Relaxed surfaces of MgAu2O4 (I41)

Miller indices refer to the conventional cell with roughly a = 5.7 Å, c = 10.3 Å. A slab's termination, or an adsorbate's site, needn't be the most stable one. Unless it was free, the lattice is the bulk crystal's, which may come from another functional.

A (100) slab (16 Au, 8 Mg and 32 O atoms), relaxed in r2SCAN with the first 24 atoms held:
56
Lattice="5.6904 0 0 0 10.295 0 0 0 25.7007" pbc="T T F"
O 1.771 0.073 11.109
O 4.633 1.865 11.071
O 3.911 4.438 11.063
O 1.104 7.794 11.079
Au 5.689 3.55 11.431
Au 2.846 8.698 11.424
O 1.074 5.22 11.746
O 1.741 2.647 11.777
O 3.903 7.012 11.785
O 4.625 9.586 11.793
Au 4.264 0.976 12.849
Au 1.426 0.976 12.851
Mg 2.845 5.239 12.85
Mg 0 7.813 12.85
O 3.949 2.647 13.924
O 1.788 7.012 13.916
O 1.065 9.586 13.908
O 4.617 5.22 13.954
Au 0.001 3.55 14.269
Au 2.844 8.698 14.277
O 3.919 0.073 14.592
O 1.057 1.865 14.63
O 1.78 4.438 14.638
O 4.586 7.794 14.622
O 1.779 9.728 7.531
Mg 0.326 8.509 7.873
Au 2.877 1.034 8.069
O 4.585 10.058 8.172
O 4.72 5.12 8.316
O 1.75 7.179 8.281
Au 3.187 8.55 8.283
O 3.876 2.662 8.476
Au 0.059 3.471 8.521
O 1.195 1.815 8.917
O 1.729 4.435 9.008
O 4.745 7.67 9.033
Mg 0.01 0.451 10.041
Au 4.317 6.046 10.014
Au 1.432 6.147 9.998
Mg 2.795 3.027 10.094
Mg 2.746 2.869 15.45
Au 1.308 6.139 15.66
Au 4.228 6.098 15.68
Mg 5.563 10.115 16.023
O 4.046 4.267 16.59
O 0.817 7.748 16.686
O 4.899 1.708 16.898
Au 0.1 3.431 17.207
Au 2.508 8.497 17.318
O 0.906 5.231 17.444
O 1.464 10.198 17.38
Au 3.082 1.065 17.459
O 2.052 2.88 17.483
O 3.527 6.759 17.471
O 4.127 9.686 17.548
Mg 2.75 4.904 17.873

A (110) slab (24 Au, 12 Mg and 48 O atoms), relaxed in r2SCAN:
84
Lattice="8.0474 0 0 0 10.295 0 0 0 26.3911" pbc="T T F"
O 5.868 3.116 7.007
O 1.375 8.654 7.34
Mg 0.523 0.275 7.65
O 6.573 5.971 7.699
O 2.303 0.911 7.801
Au 7.248 4.136 8.012
Au 5.046 1.749 8.085
Au 0.894 6.871 8.16
Au 3.112 9.415 8.171
O 0.076 2.322 8.564
O 4.041 7.678 8.693
O 4.603 0.017 9.076
O 0.568 5.103 9.055
O 3.513 5.06 9.236
Mg 5.998 7.244 9.214
Mg 2.066 2.262 9.341
O 7.545 10.132 9.261
O 4.056 2.517 9.644
O 8.04 7.617 9.837
Au 7.053 1.569 10.136
Au 5.042 4.185 10.126
Au 3.014 6.737 10.144
Au 1.014 9.273 10.276
O 2.036 0.658 10.74
O 6.024 5.832 10.706
O 6.604 3.288 11.081
Mg 0.039 5.02 11.113
O 1.509 3.242 11.16
O 2.555 8.416 11.212
O 5.517 8.427 11.231
Mg 4.083 10.121 11.154
O 6.049 0.741 11.693
O 2.011 5.836 11.661
Au 1.004 1.585 12.215
Au 3.021 4.157 12.154
Au 5.007 6.738 12.218
Au 7.03 9.339 12.223
O 4.013 2.492 12.693
O 8.037 7.684 12.755
Mg 6.034 2.471 13.165
O 4.46 5.065 13.179
O 7.595 5.092 13.164
Mg 2.014 7.618 13.226
O 0.452 10.24 13.227
O 3.588 10.213 13.212
O 0.01 2.537 13.636
O 4.034 7.639 13.698
Au 3.041 1.591 14.173
Au 1.017 4.191 14.168
Au 7.043 6.733 14.176
Au 5.026 9.305 14.237
O 6.036 0.688 14.731
O 1.999 5.888 14.698
O 2.53 3.279 15.16
O 5.493 3.269 15.18
Mg 3.964 4.973 15.237
O 6.539 8.389 15.231
O 1.443 8.436 15.311
Mg 8.008 10.168 15.278
O 2.023 0.684 15.685
O 6.012 5.806 15.651
Au 7.034 4.126 16.115
Au 5.033 1.59 16.248
Au 0.994 6.717 16.255
Au 3.006 9.333 16.265
O 0.007 2.47 16.555
O 3.991 7.664 16.747
O 0.503 4.985 17.13
Mg 5.982 7.41 17.051
Mg 2.049 2.097 17.177
O 4.534 10.208 17.155
O 3.444 5.164 17.315
O 7.48 10.25 17.337
O 4.006 2.531 17.699
O 7.971 7.469 17.827
Au 7.154 1.724 18.231
Au 4.935 4.268 18.22
Au 3.002 6.896 18.306
Au 0.799 9.284 18.379
O 5.744 6.059 18.59
O 1.474 0.824 18.693
Mg 7.524 5.423 18.741
O 6.673 3.506 19.051
O 2.179 8.264 19.385

A (100) slab (16 Au, 8 Mg and 32 O atoms), relaxed in r2SCAN with the first 18 atoms held:
56
Lattice="5.6904 0 0 0 10.295 0 0 0 26.3985" pbc="T T F"
Au 1.426 0.976 11.778
Au 4.264 0.976 11.776
Mg 2.845 5.239 11.777
Mg 0 7.813 11.777
O 1.788 7.012 12.842
O 1.065 9.586 12.834
O 3.949 2.647 12.85
O 4.617 5.22 12.881
Au 0.001 3.55 13.196
Au 2.844 8.698 13.203
O 3.919 0.073 13.518
O 4.586 7.794 13.548
O 1.057 1.865 13.556
O 1.78 4.438 13.564
Mg 0 0.092 14.622
Mg 2.845 2.665 14.622
Au 1.419 6.124 14.621
Au 4.271 6.124 14.623
O 4.705 4.989 7.248
Au 0.192 3.398 7.516
O 4.455 2.074 7.635
O 1.798 4.526 7.806
O 1.365 1.882 7.917
Mg 2.93 2.725 8.816
Mg 0.089 0.763 8.886
Au 4.309 6.003 8.857
Au 1.436 6.097 8.924
O 1.122 7.799 9.949
O 1.771 0.108 9.996
O 4.638 1.938 10.088
O 3.844 4.397 10.081
Au 2.855 8.725 10.224
Au 5.678 3.606 10.427
O 3.919 7.048 10.59
O 4.609 9.646 10.62
O 1.732 2.693 10.745
O 1.01 5.28 10.773
O 1.835 0.133 15.626
O 1.113 7.84 15.654
O 4.617 1.9 15.808
O 3.927 4.499 15.778
Au 2.857 8.754 15.972
Au 5.681 3.577 16.174
O 3.898 7.085 16.31
O 4.692 9.545 16.318
O 1.723 2.651 16.449
O 1.074 5.256 16.403
Au 1.409 0.949 17.475
Au 4.227 0.855 17.541
Mg 2.756 5.91 17.512
Mg 5.606 7.872 17.582
O 1.48 7.029 18.481
O 1.048 9.674 18.592
O 4.08 7.221 18.764
Au 2.653 8.545 18.882
O 3.83 10.136 19.151

A (121) slab (20 Au, 10 Mg and 40 O atoms), relaxed in r2SCAN with the first 25 atoms held:
70
Lattice="6.5335 0 0 0.9006 10.3265 0 0 0 26.1076" pbc="T T F"
O 3.761 7.274 10.891
O 6.289 3.122 10.969
Au 2.63 4.383 11.536
O 5.512 5.68 12.101
O 1.473 1.497 12.217
O 6.422 8.498 12.515
O 4.083 9.792 12.528
Mg 1.762 9.707 12.558
Au 3.418 1.46 12.767
Au 0.599 6.623 12.774
Au 3.865 6.62 12.77
O 3.615 3.428 13.007
O 1.31 4.753 12.982
Mg 6.606 3.084 13.176
O 5.339 1.435 13.361
O 2.234 7.61 13.439
Au 5.108 8.87 14.007
O 1.456 10.167 14.571
O 3.951 5.985 14.688
O 1.466 2.659 14.986
Mg 3.339 3.868 15.029
O 5.66 3.953 14.999
Au 2.176 0.784 15.245
Au 5.442 0.781 15.241
Au 5.896 5.947 15.238
O 1.569 7.037 7.045
O 3.817 2.725 7.392
O 5.656 0.881 7.635
O 2.611 9.8 7.619
Au 3.244 7.863 7.715
Mg 3.513 0.702 7.847
Au 5.738 2.911 7.789
Au 6.511 7.771 7.845
O 5.738 4.856 8.035
O 3.844 5.987 8.162
Mg 2.819 4.228 8.345
O 1.193 2.903 8.418
O 4.865 8.816 8.392
Au 1.14 10.206 8.978
O 3.021 1.135 9.746
O 6.433 7.31 9.803
O 3.963 3.973 10.11
Mg 5.771 5.188 10.072
O 1.615 5.296 10.055
Au 1.362 2.149 10.284
Au 4.674 2.098 10.327
Au 1.87 7.287 10.277
O 5.398 0.22 10.409
O 2.089 9.252 10.492
Mg 4.992 8.947 10.663
O 6.174 7.949 15.441
Mg 1.857 7.977 15.462
O 3.761 9.217 15.457
O 3.807 1.811 15.786
O 1.279 5.945 15.793
Au 6.754 3.015 16.516
O 3.395 4.604 17.019
O 5.454 0.301 17.234
Mg 5.728 8.651 17.348
O 1.266 8.568 17.57
Au 0.907 0.182 17.818
Mg 3.824 1.626 17.787
O 1.465 2.107 17.825
Au 1.73 5.258 17.831
O 5.349 3.125 17.959
Au 5.04 5.093 18.073
Au 2.977 7.683 18.107
O 4.84 7.09 18.247
O 3.74 10.233 18.242
O 6.725 5.535 18.946

A (121) slab (20 Au, 10 Mg and 40 O atoms), relaxed in r2SCAN with the first 25 atoms held:
70
Lattice="6.5335 0 0 0.9006 10.3265 0 0 0 26.1076" pbc="T T F"
O 3.761 7.274 10.891
O 6.289 3.122 10.969
Au 2.63 4.383 11.536
O 5.512 5.68 12.101
O 1.473 1.497 12.217
O 6.422 8.498 12.515
O 4.083 9.792 12.528
Mg 1.762 9.707 12.558
Au 3.418 1.46 12.767
Au 0.599 6.623 12.774
Au 3.865 6.62 12.77
O 3.615 3.428 13.007
O 1.31 4.753 12.982
Mg 6.606 3.084 13.176
O 5.339 1.435 13.361
O 2.234 7.61 13.439
Au 5.108 8.87 14.007
O 1.456 10.167 14.571
O 3.951 5.985 14.688
O 1.466 2.659 14.986
Mg 3.339 3.868 15.029
O 5.66 3.953 14.999
Au 2.176 0.784 15.245
Au 5.442 0.781 15.241
Au 5.896 5.947 15.238
O 1.519 7.097 7.001
O 3.84 2.738 7.398
O 5.639 0.867 7.635
O 2.594 9.842 7.613
Au 3.191 7.9 7.699
Mg 3.494 0.718 7.843
Au 5.768 2.894 7.79
Au 6.468 7.787 7.842
O 5.796 4.819 8.049
O 3.764 6.046 8.143
Mg 2.835 4.251 8.336
O 1.22 2.881 8.414
O 4.821 8.82 8.41
Au 1.127 10.21 8.976
O 3.023 1.133 9.751
O 6.427 7.314 9.799
O 3.965 3.98 10.108
Mg 5.8 5.178 10.068
O 1.607 5.297 10.064
Au 1.366 2.146 10.285
Au 4.674 2.101 10.327
Au 1.866 7.29 10.274
O 5.391 0.22 10.416
O 2.089 9.257 10.488
Mg 4.962 8.958 10.641
O 6.174 7.949 15.441
Mg 1.854 7.99 15.453
O 3.761 9.217 15.46
O 3.807 1.81 15.786
O 1.283 5.95 15.795
Au 6.753 3.015 16.515
O 3.388 4.588 17.016
O 5.449 0.302 17.237
Mg 5.721 8.654 17.341
O 1.261 8.569 17.571
Au 0.901 0.182 17.819
Mg 3.816 1.629 17.785
O 1.462 2.104 17.826
Au 1.72 5.265 17.817
O 5.346 3.125 17.959
Au 5.032 5.091 18.07
Au 2.974 7.684 18.098
O 4.834 7.088 18.235
O 3.734 10.227 18.242
O 6.719 5.528 18.945

A (101) slab (12 Au, 6 Mg and 24 O atoms), relaxed in r2SCAN with the first 16 atoms held:
42
Lattice="5.6904 0 0 -2.8452 5.8815 0 0 0 28.5999" pbc="T T F"
O 1.074 3.727 11.479
O 3.949 0.421 12.14
O -1.788 5.276 12.38
Mg 2.845 3.209 12.455
Au 0.001 1.044 12.88
O -1.074 2.659 13.412
O 1.78 1.643 13.632
Mg 0 5.462 13.7
O 1.788 4.245 14.245
O -1.104 4.588 15.241
Au 1.419 2.607 15.372
Au 4.271 2.606 15.374
Au 2.844 5.546 15.376
O 3.911 0.62 15.483
O 1.074 0.974 16.46
O 1.104 3.549 17.12
O 4.225 2.589 7.297
O 1.165 2.151 7.493
Mg 0.045 0.562 7.823
Au 0.016 3.713 7.816
O -1.171 5.309 8.355
O 1.732 4.549 8.555
Mg 2.781 2.507 8.693
O 4.565 1.15 9.359
O 1.708 1.457 10.251
Au -0.025 2.437 10.428
Au -1.444 5.35 10.361
Au 1.384 5.367 10.387
O 3.878 3.384 10.52
Mg 2.83 0.489 17.426
O 3.886 2.505 17.365
Au 2.861 4.166 17.843
O 1.838 5.839 18.301
O -1.024 4.748 18.52
Mg -0.009 2.739 18.757
O 1.767 1.486 19.253
O 4.487 1.856 20.269
Au 1.342 5.766 20.283
Au 2.739 2.813 20.435
O 1.023 3.81 20.374
Au -1.496 5.718 20.366
O 3.643 4.22 21.486

A (100) slab (32 Au, 16 Mg and 64 O atoms), relaxed in r2SCAN with the first 48 atoms held:
112
Lattice="5.6904 0 0 0 20.5899 0 0 0 25.7026" pbc="T T F"
O 1.771 0.073 11.11
O 4.633 1.865 11.072
O 3.911 4.438 11.063
O 1.104 7.794 11.08
O 1.771 10.368 11.11
O 4.633 12.16 11.072
O 3.911 14.733 11.063
O 1.104 18.089 11.08
Au 5.689 3.55 11.432
Au 2.846 8.698 11.425
Au 5.689 13.845 11.432
Au 2.846 18.993 11.425
O 1.074 5.22 11.747
O 1.074 15.515 11.747
O 1.741 2.647 11.778
O 3.903 7.012 11.786
O 4.625 9.586 11.794
O 1.741 12.942 11.778
O 3.903 17.307 11.786
O 4.625 19.881 11.794
Au 1.426 0.976 12.852
Au 4.264 0.976 12.85
Mg 2.845 5.239 12.851
Mg 0 7.813 12.851
Au 1.426 11.271 12.852
Au 4.264 11.271 12.85
Mg 2.845 15.534 12.851
Mg 0 18.108 12.851
O 3.949 2.647 13.925
O 1.788 7.012 13.917
O 1.065 9.586 13.909
O 3.949 12.942 13.925
O 1.788 17.307 13.917
O 1.065 19.881 13.909
O 4.617 5.22 13.955
O 4.617 15.515 13.955
Au 0.001 3.55 14.27
Au 2.844 8.698 14.277
Au 0.001 13.845 14.27
Au 2.844 18.993 14.277
O 3.919 0.073 14.593
O 1.057 1.865 14.631
O 1.78 4.438 14.639
O 4.586 7.794 14.623
O 3.919 10.368 14.593
O 1.057 12.16 14.631
O 1.78 14.733 14.639
O 4.586 18.089 14.623
O 1.45 19.339 6.521
O 4.302 19.52 6.705
Mg 0.006 18.315 7.435
Au 1.29 0.428 7.641
Au 4.18 0.706 7.583
Au 2.888 18.495 7.621
Mg 2.933 14.356 7.865
O 4.525 15.369 8.239
O 1.448 17.268 8.208
O 4.658 5.172 8.29
O 1.9 7.071 8.331
O 1.101 9.784 8.259
O 3.815 12.733 8.276
O 3.971 2.498 8.374
Au 5.674 3.521 8.564
Au 2.693 8.824 8.559
Au 5.545 13.616 8.578
O 4.379 18.03 8.879
O 1.062 1.844 9.028
O 1.693 4.41 9.05
O 4.419 7.871 9.02
O 3.754 10.37 9.034
O 0.904 12.014 9.049
O 1.497 14.688 8.988
Mg 5.607 10.348 9.854
Mg 2.778 11.97 9.935
Mg 2.801 2.895 9.999
Au 1.408 6.145 10.001
Au 4.254 6.136 9.967
Au 1.31 16.414 10.007
Au 4.183 16.37 9.991
Mg 0.028 0.399 10.275
Mg 5.662 10.694 15.427
Au 1.507 6.075 15.711
Au 4.38 6.119 15.695
Mg 2.889 13.19 15.704
Au 1.437 16.431 15.735
Au 4.283 16.44 15.701
Mg 0.084 0.053 15.849
Mg 2.912 1.675 15.768
O 1.936 0.075 16.668
O 4.786 1.719 16.654
O 4.194 4.393 16.714
O 4.628 12.139 16.674
O 3.997 14.705 16.653
O 1.271 18.166 16.683
O 1.312 7.735 16.824
Au 0.145 3.321 17.124
Au 0.016 13.816 17.139
Au 2.997 19.119 17.143
O 1.719 12.793 17.329
O 1.876 2.438 17.427
O 1.032 15.467 17.413
O 3.791 17.366 17.372
O 4.589 20.079 17.444
O 1.165 5.075 17.463
O 4.242 6.973 17.494
Mg 2.757 4.061 17.838
Au 2.802 8.2 18.082
Au 4.4 10.723 18.062
Au 1.511 11.001 18.12
Mg 5.684 8.02 18.268
O 1.389 9.225 18.998
O 4.24 9.044 19.181
